Relaxed structures from a DFT study of these cases:
- an N dangling bond (backed by two Si) with added F near the interface of Si3N4 on Si(001)
- an N dangling bond (backed by two Si) near the interface of Si3N4 on Si(001)

They can include metastable forms and reference structures, such as a clean host or a free molecule. Learned potentials proposed many of the starting structures, and made any amorphous part.

A periodic cell (FH18N72Si163, net moment 1 μB), relaxed in r2SCAN:
254
Lattice="11.5491 0 0 0 11.5491 0 0.5542 0.4135 28.1478" pbc="T T T"
N 6.889 3.519 0.015
Si 6.595 8.912 0.027
N 11.439 5.03 0.092
N 6.602 10.606 0.143
H 0.092 6.014 0.231
N 4.05 3.891 0.416
N 4.184 0.197 0.596
Si 9.739 0.441 0.807
Si 9.966 4.532 0.971
Si 9.74 8.456 0.958
Si 2.514 3.453 1.106
Si 5.635 3.781 1.167
Si 2.57 11.514 1.249
Si 2.823 7.725 1.301
Si 5.676 11.378 1.424
Si 5.215 7.803 1.493
Si 9.986 2.356 2.228
Si 2.139 5.66 2.319
Si 9.781 6.373 2.368
Si 5.887 5.789 2.471
Si 9.635 10.183 2.488
Si 6.005 1.909 2.557
Si 2.167 9.621 2.577
Si 2.279 1.817 2.695
Si 5.721 9.625 2.923
Si 8.04 2.154 3.718
Si 0.197 6.041 3.685
Si 7.87 6.038 3.747
Si 0.217 2.135 3.79
Si 0.102 9.873 3.765
Si 3.975 5.762 3.865
Si 7.82 9.834 3.949
Si 4.159 1.923 4.04
Si 3.845 9.726 4.213
Si 0.181 4.102 5.108
Si 7.924 4.074 5.106
Si 0.164 7.911 5.135
Si 0.164 0.212 5.195
Si 7.89 0.261 5.218
Si 7.849 7.869 5.232
Si 4.043 3.921 5.288
Si 3.948 7.683 5.307
Si 4.001 0.114 5.483
Si 9.82 4.049 6.509
Si 9.802 7.845 6.543
Si 9.801 0.17 6.594
Si 2.061 4.02 6.557
Si 6.013 4.022 6.55
Si 2.018 7.835 6.603
Si 5.924 7.826 6.588
Si 2.011 0.191 6.684
Si 6.006 0.176 6.675
Si 9.794 2.141 7.911
Si 9.797 5.939 7.93
Si 9.792 9.758 7.941
Si 2.025 2.142 7.981
Si 5.96 2.136 7.971
Si 2.041 5.922 7.953
Si 5.95 5.92 7.951
Si 5.956 9.744 7.962
Si 2.057 9.755 7.967
Si 3.993 2.143 9.29
Si 7.888 2.138 9.31
Si 11.669 2.141 9.341
Si 3.992 5.947 9.28
Si 7.869 5.938 9.302
Si 11.694 5.924 9.329
Si 7.866 9.725 9.326
Si 11.699 9.733 9.34
Si 4.005 9.761 9.298
Si 3.993 0.17 10.588
Si 7.859 0.166 10.591
Si 11.692 0.163 10.615
Si 3.974 4.06 10.673
Si 7.851 4.056 10.704
Si 11.691 4.052 10.732
Si 3.991 7.836 10.693
Si 7.845 7.809 10.729
Si 11.701 7.81 10.74
Si 2.077 0.189 11.948
Si 5.921 0.203 11.92
Si 9.767 11.653 11.947
Si 5.888 4.079 12.038
Si 2.084 4.069 12.087
Si 9.767 4.065 12.078
Si 2.092 7.82 12.114
Si 5.892 7.816 12.094
Si 9.765 7.774 12.099
Si 9.764 2.045 13.236
Si 2.113 2.09 13.339
Si 5.851 2.115 13.298
Si 9.754 9.749 13.345
Si 2.035 9.842 13.326
Si 5.939 9.85 13.281
Si 2.109 5.92 13.591
Si 5.849 5.906 13.558
Si 9.763 5.91 13.584
Si 7.823 2.016 14.515
Si 11.681 2.002 14.561
Si 4.003 9.995 14.577
Si 7.825 9.732 14.683
Si 11.662 9.755 14.707
Si 3.996 2.186 14.774
Si 7.775 5.842 14.925
Si 11.726 5.91 14.97
Si 3.989 5.918 15.112
Si 7.808 11.724 15.918
Si 4.046 8.205 16
Si 11.586 11.713 15.997
Si 3.976 0.271 16.104
Si 7.836 3.73 16.071
Si 11.667 3.77 16.054
Si 7.73 7.865 16.158
Si 11.788 7.954 16.241
Si 3.966 3.8 16.553
H 9.596 9.775 17.133
Si 9.639 0.671 17.285
Si 9.765 3.154 17.286
Si 9.707 8.287 17.321
Si 2.263 8.655 17.423
Si 5.982 11.715 17.387
Si 1.948 11.779 17.36
Si 5.855 8.541 17.457
Si 6.141 3.21 17.641
Si 1.77 3.287 17.662
N 6.043 10.149 18.169
N 2.054 10.258 18.242
N 1.609 1.63 18.429
N 6.203 1.552 18.475
N 2.668 7.497 18.627
N 5.575 7.433 18.744
N 1.29 4.486 18.832
N 9.78 4.002 18.872
N 6.645 4.299 18.936
H 6.795 10.107 18.869
H 6.367 6.909 19.099
H 11.581 7.471 19.16
N 3.951 5.136 19.385
Si 4.096 6.879 19.392
Si 9.899 11.148 19.405
N 11.114 9.906 19.468
Si 9.853 8.677 19.624
Si 8.202 4.031 19.685
Si 11.329 4.275 19.733
Si 1.387 7.401 19.814
Si 1.214 10.202 19.784
Si 0.772 1.407 19.998
N 8.747 10.047 20.136
N 10.666 0.9 20.152
Si 6.411 1.708 20.229
Si 5.341 4.404 20.15
Si 2.403 4.886 20.201
H 10.037 1.674 20.336
N 7.887 2.535 20.601
N 0.536 2.955 20.626
N 1.688 8.88 20.667
N 5.222 2.815 20.816
N 1.557 6.161 20.837
H 4.076 10.528 20.779
N 1.584 11.601 20.795
N 9.277 7.721 20.989
H 6.161 8.691 20.979
N 8.35 4.965 21.145
N 3.971 7.335 21.103
N 10.878 5.017 21.279
N 5.677 5.584 21.302
N 5.9 0.535 21.495
Si 3.041 8.612 21.639
Si 8.367 9.185 21.606
H 6.58 5.559 21.741
Si 9.552 6.112 21.705
N 6.625 9.196 21.735
N 3.129 4.409 21.759
N 3.916 10.277 21.766
Si 8.414 3.472 22.004
Si 11.278 3.451 22.029
Si 4.179 5.881 22.121
Si 4.914 1.835 22.21
Si 2.589 11.557 22.244
N 3.2 1.607 22.336
Si 5.759 10.553 22.32
N 9.875 2.612 22.357
H 11.599 8.76 22.389
Si 2.555 3.18 22.806
H 11.048 11.55 22.811
N 11.356 8.002 23.016
N 2.511 8.258 23.139
N 0.876 3.06 23.193
N 8.986 9.516 23.229
F 5.949 4.344 23.339
N 9.306 6.42 23.44
N 8.228 3.768 23.729
Si 1.201 7.49 23.827
Si 9.875 8.074 23.821
N 2.145 10.897 23.83
N 10.918 11.497 23.821
N 8.256 0.919 23.877
N 5.426 1.948 23.884
Si 9.228 2.345 23.924
N 4.225 6.055 23.872
N 1.442 5.852 24.034
N 6.093 10.781 24.013
Si 9.252 11.047 24.185
N 3.128 3.568 24.358
H 0.646 5.361 24.428
H 4.402 7.86 24.44
Si 6.621 0.856 24.481
Si 8.468 5.3 24.529
Si 2.702 9.304 24.45
Si 5.633 5.302 24.577
Si 2.889 5.271 24.733
Si 0.53 2.779 24.827
N 4.335 8.829 24.763
Si 0.818 11.569 24.795
N 7.033 6.183 24.947
N 10.388 2.468 25.094
Si 4.47 2.803 25.114
N 1.424 8.441 25.318
Si 5.627 9.727 25.339
N 1.351 1.503 25.537
N 10.139 8.388 25.544
N 5.229 4.189 25.797
N 12.008 4.131 25.861
N 8.833 10.805 25.859
N 9.195 4.848 26.041
N 6.617 0.991 26.216
N 11.925 10.72 26.158
Si 10.395 3.699 26.258
N 7.019 8.792 26.273
Si 11.686 9.035 26.257
Si 8.836 9.183 26.339
N 3.954 1.738 26.358
N 2.848 5.386 26.468
Si 6.712 6.986 26.476
N 4.805 10.581 26.544
N 5.182 6.678 26.937
Si 5.07 0.634 27.023
Si 2.33 1.728 26.96
Si 4.5 5.183 27.05
H 4.121 10.021 27.036
Si 8.041 11.907 27.048
Si 1.466 4.613 27.13
H 10.407 3.237 27.647
Si 8.626 5.066 27.686
N 7.878 6.572 27.653
Si 12.029 11.067 27.839
N 9.075 1.314 27.898
N 2.064 3.2 27.92
H 8.49 7.305 27.99
H 2.96 8.351 28.036
N 11.634 9.241 28.029
N 2.059 11.89 28.009
H 7.774 2.964 28.098
N 8.882 8.988 28.052

A periodic cell (FH18N72Si163, charge +1), relaxed in r2SCAN:
254
Lattice="11.5491 0 0 0 11.5491 0 0.5542 0.4135 28.1478" pbc="T T T"
Si 6.558 8.928 0.044
N 11.322 5.042 0.075
N 6.564 10.621 0.131
H 0.031 6.002 0.274
N 3.999 3.927 0.374
N 4.149 0.198 0.592
Si 9.709 0.455 0.802
Si 9.859 4.548 0.967
Si 9.696 8.448 0.961
Si 2.47 3.483 1.096
Si 5.583 3.791 1.139
Si 2.791 7.744 1.304
Si 2.532 11.523 1.253
Si 5.643 11.394 1.429
Si 5.182 7.815 1.505
Si 9.944 2.368 2.213
Si 2.102 5.675 2.312
Si 9.73 6.376 2.37
Si 5.97 1.927 2.541
Si 5.855 5.79 2.461
Si 9.61 10.191 2.47
Si 2.143 9.636 2.58
Si 2.251 1.835 2.676
Si 5.702 9.641 2.922
Si 8.007 2.161 3.707
Si 0.161 6.047 3.681
Si 0.187 2.152 3.774
Si 7.83 6.042 3.755
Si 0.077 9.879 3.761
Si 3.946 5.764 3.857
Si 7.805 9.838 3.945
Si 4.129 1.931 4.031
Si 3.827 9.728 4.214
Si 0.165 4.106 5.102
Si 7.909 4.073 5.105
Si 0.145 7.915 5.126
Si 0.146 0.223 5.18
Si 7.873 0.265 5.209
Si 7.831 7.874 5.23
Si 4.029 3.924 5.283
Si 3.932 7.686 5.3
Si 3.989 0.122 5.474
Si 6.001 4.02 6.55
Si 9.808 4.049 6.508
Si 9.789 7.845 6.54
Si 9.79 0.175 6.586
Si 2.048 4.021 6.552
Si 2.004 7.831 6.594
Si 5.911 7.826 6.587
Si 1.998 0.193 6.673
Si 5.995 0.178 6.67
Si 9.795 2.139 7.912
Si 2.04 5.922 7.948
Si 5.955 5.92 7.948
Si 9.797 5.938 7.927
Si 9.789 9.758 7.933
Si 2.025 2.141 7.976
Si 5.963 2.134 7.972
Si 5.956 9.745 7.958
Si 2.054 9.753 7.954
Si 3.995 2.136 9.288
Si 7.894 2.13 9.316
Si 11.674 2.133 9.343
Si 3.997 5.943 9.274
Si 7.873 5.934 9.304
Si 11.698 5.92 9.326
Si 7.869 9.725 9.325
Si 11.704 9.728 9.331
Si 4.005 9.757 9.289
Si 4.008 0.16 10.586
Si 7.879 0.158 10.604
Si 11.711 11.698 10.614
Si 11.706 4.049 10.73
Si 3.991 4.056 10.668
Si 7.871 4.052 10.708
Si 4.006 7.832 10.686
Si 7.861 7.806 10.73
Si 11.712 7.805 10.735
Si 5.934 0.186 11.926
Si 5.905 4.069 12.036
Si 9.799 11.637 11.958
Si 2.099 11.719 11.951
Si 2.104 4.064 12.081
Si 9.79 4.059 12.082
Si 2.109 7.814 12.104
Si 5.908 7.813 12.092
Si 9.783 7.771 12.103
Si 9.818 2.034 13.236
Si 2.147 2.08 13.325
Si 5.881 2.103 13.295
Si 2.07 9.822 13.336
Si 5.963 9.836 13.298
Si 9.79 9.734 13.372
Si 2.138 5.917 13.583
Si 5.879 5.9 13.553
Si 9.791 5.906 13.588
Si 7.869 1.986 14.486
Si 11.736 1.992 14.568
Si 4.031 9.962 14.604
Si 7.854 9.718 14.7
Si 11.712 9.729 14.73
Si 4.02 2.163 14.765
Si 7.803 5.835 14.924
Si 11.763 5.91 14.968
Si 4.021 5.918 15.102
Si 7.836 11.72 15.925
Si 7.867 3.701 16.03
Si 4.101 8.179 16.05
Si 11.65 11.696 16.001
Si 4.001 0.257 16.106
Si 11.738 3.774 16.056
Si 7.764 7.848 16.182
Si 11.862 7.925 16.28
Si 3.996 3.801 16.516
Si 9.82 3.127 17.221
H 9.669 9.742 17.172
Si 9.694 0.648 17.261
Si 9.762 8.245 17.317
Si 5.998 11.719 17.381
Si 1.993 11.771 17.381
Si 5.914 8.55 17.504
Si 2.334 8.614 17.491
Si 6.145 3.182 17.572
Si 1.834 3.314 17.69
N 6.085 10.172 18.181
N 2.108 10.246 18.281
N 1.65 1.649 18.456
N 6.167 1.563 18.48
N 2.773 7.464 18.731
N 9.866 4.017 18.817
N 6.729 4.267 18.822
N 1.423 4.529 18.932
N 5.673 7.541 18.885
H 6.863 10.149 18.853
H 6.485 7.102 19.313
H 11.715 7.283 19.336
Si 9.958 11.135 19.372
Si 8.278 3.972 19.512
N 11.161 9.864 19.516
N 4.172 5.218 19.598
Si 4.228 6.956 19.555
Si 9.845 8.692 19.601
Si 11.374 4.286 19.719
Si 1.262 10.189 19.807
Si 1.525 7.396 19.928
Si 0.786 1.404 19.996
N 8.764 10.073 20.086
N 10.691 0.873 20.175
Si 6.405 1.753 20.209
Si 5.612 4.498 20.173
H 10.05 1.651 20.283
Si 2.574 4.831 20.253
N 7.925 2.567 20.522
N 0.476 2.953 20.611
N 1.803 8.897 20.713
H 4.097 10.592 20.788
N 1.603 11.607 20.809
N 5.335 2.954 20.889
H 6.192 8.869 20.887
N 8.183 5.084 21.015
N 6.778 5.606 20.972
N 1.85 6.184 21.023
N 9.253 7.768 20.972
N 10.77 5.024 21.242
N 4.155 7.335 21.284
N 5.899 0.625 21.497
Si 8.37 9.257 21.577
Si 9.515 6.194 21.677
Si 3.198 8.678 21.669
N 6.641 9.303 21.695
N 3.074 4.325 21.843
N 3.963 10.339 21.779
H 6.562 5.993 21.879
Si 11.211 3.425 22.004
Si 8.336 3.481 21.956
Si 4.935 1.932 22.232
N 3.221 1.605 22.347
N 9.788 2.656 22.345
Si 5.782 10.639 22.32
Si 2.596 11.563 22.255
Si 3.085 6.112 22.368
H 11.541 8.746 22.359
H 11.013 11.592 22.807
Si 2.502 3.108 22.857
N 11.298 7.983 22.984
F 5.767 4.606 23.109
N 2.484 8.232 23.103
N 0.803 3.053 23.182
N 8.972 9.566 23.204
N 9.206 6.457 23.389
H 0.771 5.258 23.545
N 8.081 3.816 23.648
N 1.534 5.873 23.79
Si 1.134 7.547 23.834
Si 9.808 8.109 23.807
N 2.117 10.879 23.821
N 10.887 11.537 23.817
N 8.21 0.963 23.88
N 5.424 2.052 23.9
Si 9.135 2.408 23.919
N 3.983 6.105 23.94
N 6.056 10.848 24.013
Si 9.222 11.094 24.192
N 3.01 3.531 24.42
Si 2.693 9.298 24.447
Si 6.582 0.912 24.506
Si 5.466 5.411 24.467
Si 8.329 5.351 24.484
H 4.369 7.855 24.47
N 4.33 8.858 24.691
Si 12.013 2.803 24.835
Si 2.799 5.217 24.844
Si 0.784 11.578 24.795
N 6.9 6.251 24.863
N 10.311 2.552 25.06
Si 4.422 2.842 25.138
N 1.392 8.412 25.306
Si 5.6 9.765 25.327
N 1.28 1.517 25.538
N 10.094 8.406 25.515
N 5.131 4.287 25.72
N 11.966 4.206 25.805
N 8.797 10.827 25.85
N 9.089 4.903 25.971
N 11.921 10.7 26.141
N 6.577 1.024 26.229
Si 10.334 3.807 26.202
N 6.971 8.826 26.234
Si 11.642 9.029 26.264
Si 8.784 9.201 26.33
N 3.917 1.763 26.364
Si 6.618 7.033 26.428
N 2.737 5.433 26.527
N 4.741 10.608 26.508
N 5.08 6.76 26.884
Si 5.027 0.649 27.034
Si 2.282 1.74 26.966
Si 4.434 5.255 27.04
H 4.117 10.025 27.053
Si 8.007 11.93 27.057
Si 1.366 4.617 27.157
H 10.333 3.303 27.575
Si 8.533 5.088 27.649
N 7.781 6.589 27.588
Si 11.997 11.07 27.834
N 9.056 1.337 27.878
N 1.995 3.207 27.912
H 8.385 7.318 27.953
H 2.933 8.383 28.038
N 8.838 8.984 28.033
N 11.587 9.233 28.014
N 2.028 11.891 27.996
H 7.725 2.978 28.073
N 7.362 3.937 28.099

A periodic cell (FH18N72Si163, charge +1), relaxed in r2SCAN:
254
Lattice="11.5491 0 0 0 11.5491 0 0.5542 0.4135 28.1478" pbc="T T T"
Si 6.622 8.892 0.045
N 11.348 4.98 0.086
N 6.62 10.584 0.149
H 0.06 5.942 0.269
N 4.026 3.883 0.392
N 4.189 0.146 0.6
Si 9.76 0.41 0.792
Si 9.892 4.499 0.999
Si 9.767 8.396 0.951
Si 2.497 3.44 1.11
Si 5.609 3.761 1.161
Si 2.823 7.724 1.305
Si 2.571 11.481 1.265
Si 5.684 11.358 1.439
Si 5.217 7.798 1.506
Si 9.973 2.326 2.221
Si 2.125 5.658 2.312
Si 9.764 6.347 2.378
Si 5.873 5.775 2.469
Si 9.653 10.152 2.456
Si 5.99 1.899 2.555
Si 2.169 9.608 2.594
Si 2.272 1.8 2.688
Si 5.727 9.615 2.934
Si 8.026 2.15 3.712
Si 0.187 6.046 3.689
Si 0.208 2.142 3.785
Si 7.848 6.043 3.754
Si 0.102 9.873 3.77
Si 3.96 5.767 3.864
Si 7.835 9.829 3.938
Si 4.145 1.927 4.043
Si 3.849 9.724 4.224
Si 0.172 4.108 5.103
Si 7.913 4.077 5.099
Si 0.152 7.917 5.138
Si 0.152 0.221 5.19
Si 7.88 0.259 5.207
Si 7.838 7.876 5.235
Si 4.029 3.929 5.284
Si 3.932 7.689 5.315
Si 3.99 0.122 5.484
Si 5.999 4.041 6.545
Si 9.806 4.071 6.502
Si 9.789 7.862 6.548
Si 9.787 0.19 6.589
Si 2.048 4.042 6.555
Si 5.91 7.845 6.593
Si 2.002 7.852 6.612
Si 1.997 0.209 6.682
Si 5.996 0.191 6.67
Si 9.774 2.167 7.9
Si 9.781 5.958 7.931
Si 9.771 9.782 7.94
Si 2.011 2.167 7.974
Si 5.947 2.158 7.962
Si 2.023 5.942 7.961
Si 5.938 5.94 7.951
Si 2.035 9.78 7.974
Si 5.938 9.768 7.966
Si 3.978 2.175 9.283
Si 7.87 2.174 9.303
Si 11.648 2.183 9.325
Si 3.978 5.978 9.283
Si 7.851 5.969 9.306
Si 11.672 5.954 9.336
Si 3.985 9.799 9.304
Si 7.847 9.764 9.332
Si 11.674 9.775 9.346
Si 3.971 0.216 10.593
Si 7.838 0.213 10.593
Si 11.659 0.222 10.607
Si 3.96 4.09 10.675
Si 7.833 4.089 10.706
Si 11.664 4.081 10.736
Si 7.824 7.846 10.73
Si 11.671 7.849 10.739
Si 3.972 7.873 10.696
Si 2.04 0.257 11.937
Si 5.901 0.262 11.926
Si 9.743 0.184 11.954
Si 5.872 4.117 12.043
Si 2.062 4.109 12.08
Si 9.74 4.1 12.085
Si 9.737 7.826 12.105
Si 2.064 7.872 12.106
Si 5.874 7.868 12.1
Si 9.723 2.105 13.289
Si 5.834 2.167 13.325
Si 9.735 9.824 13.328
Si 1.991 9.91 13.297
Si 5.915 9.912 13.284
Si 2.083 2.146 13.354
Si 9.736 5.95 13.579
Si 2.077 5.965 13.573
Si 5.83 5.952 13.556
Si 3.952 10.098 14.536
Si 7.778 2.082 14.591
Si 11.657 2.071 14.591
Si 7.821 9.842 14.669
Si 11.633 9.82 14.695
Si 3.969 2.25 14.79
Si 7.755 5.896 14.926
Si 11.697 5.95 14.957
Si 3.952 5.996 15.081
Si 3.993 8.299 15.923
Si 7.777 0.235 16.001
Si 11.571 11.766 16.001
Si 3.956 0.334 16.118
Si 11.622 3.838 16.099
Si 7.757 7.956 16.086
Si 7.774 3.812 16.151
Si 11.753 7.995 16.205
Si 3.912 3.889 16.552
H 9.619 9.792 17.246
Si 9.648 0.705 17.327
Si 9.717 3.212 17.328
Si 9.703 8.29 17.329
Si 5.851 8.597 17.306
Si 1.929 0.281 17.352
Si 2.205 8.673 17.367
Si 5.927 11.766 17.456
Si 6.037 3.344 17.726
Si 1.729 3.372 17.705
N 5.986 10.145 18.205
N 2.04 10.279 18.211
H 6.256 6.477 18.348
N 5.544 7.197 18.283
N 1.579 1.684 18.453
N 6.081 1.664 18.549
N 2.599 7.444 18.553
H 6.804 10.084 18.826
N 9.732 4.098 18.91
N 1.264 4.582 18.954
N 6.564 4.465 19.067
Si 4.106 6.847 19.091
N 3.934 5.119 19.375
Si 9.94 11.102 19.407
H 11.667 7.213 19.501
N 11.157 9.829 19.53
Si 9.84 8.65 19.636
Si 8.162 4.13 19.73
Si 11.266 4.291 19.774
Si 1.259 10.195 19.761
Si 1.527 7.393 19.92
Si 0.743 1.394 20.002
N 8.762 10.027 20.119
N 10.665 0.823 20.244
Si 2.44 4.819 20.233
Si 6.379 1.841 20.271
Si 5.261 4.582 20.305
H 10.02 1.596 20.38
N 7.873 2.613 20.597
N 0.422 2.931 20.611
N 1.875 8.907 20.629
N 4.427 7.532 20.721
H 4.181 10.582 20.735
N 1.616 11.595 20.774
H 6.211 8.852 20.916
N 5.273 3.019 21.01
N 2.077 6.286 21.046
N 9.279 7.724 21.016
N 8.279 5.04 21.203
N 10.916 5.064 21.326
N 5.901 0.645 21.51
N 4.808 6.316 21.495
Si 3.287 8.624 21.51
Si 8.404 9.206 21.617
Si 9.53 6.129 21.739
N 6.666 9.276 21.729
N 4.014 10.298 21.714
N 2.942 4.191 21.788
Si 11.22 3.415 22.036
Si 8.326 3.532 22.044
H 5.562 6.595 22.117
Si 2.625 11.486 22.205
Si 4.933 1.895 22.297
H 11.589 8.748 22.33
Si 5.815 10.636 22.316
N 3.241 1.516 22.385
N 9.787 2.678 22.391
Si 3.156 5.851 22.444
H 11.052 11.588 22.814
Si 2.477 2.985 22.875
N 11.392 7.972 22.955
N 2.671 8.123 22.989
F 5.893 4.656 23.077
N 0.798 2.947 23.203
N 9.032 9.518 23.232
H 0.819 5.213 23.492
N 9.31 6.426 23.467
N 1.607 5.793 23.749
Si 1.257 7.49 23.726
N 8.102 3.775 23.768
Si 9.908 8.065 23.817
N 2.172 10.782 23.764
N 10.947 11.495 23.824
N 8.258 0.918 23.896
N 5.467 2.02 23.932
Si 9.16 2.382 23.959
N 4.02 5.969 24.008
N 6.088 10.826 24.012
Si 9.28 11.055 24.206
N 3.05 3.454 24.407
Si 2.805 9.219 24.362
Si 6.634 0.876 24.521
Si 5.541 5.33 24.508
Si 8.397 5.327 24.539
H 4.465 7.777 24.526
N 4.434 8.791 24.663
Si 0.863 11.5 24.774
Si 12.018 2.713 24.859
Si 2.809 5.121 24.888
N 6.95 6.208 24.909
N 10.328 2.489 25.121
Si 4.456 2.781 25.162
N 1.504 8.336 25.213
Si 5.673 9.723 25.327
N 1.333 1.442 25.535
N 10.192 8.369 25.521
N 12.021 4.138 25.805
N 5.18 4.21 25.75
N 8.867 10.788 25.867
N 9.161 4.893 26.032
N 12.044 10.61 26.122
N 6.621 0.969 26.243
Si 10.384 3.771 26.236
N 7.039 8.786 26.245
Si 11.757 8.945 26.23
Si 8.871 9.159 26.336
N 3.953 1.7 26.378
Si 6.662 6.994 26.46
N 4.793 10.548 26.508
N 2.767 5.364 26.558
N 5.117 6.709 26.896
Si 5.07 0.588 27.044
Si 2.321 1.675 26.977
H 4.162 9.959 27.039
Si 4.473 5.204 27.058
Si 8.059 11.89 27.069
Si 1.394 4.544 27.18
H 10.416 3.283 27.616
N 7.81 6.556 27.64
Si 8.57 5.054 27.692
Si 12.058 10.997 27.816
N 9.1 1.311 27.884
N 2.027 3.139 27.927
H 8.438 7.281 27.969
H 2.97 8.375 28.04
N 8.903 8.943 28.036
N 11.663 9.161 27.993
N 2.074 11.832 28.006
H 7.742 2.947 28.085
N 7.386 3.908 28.119
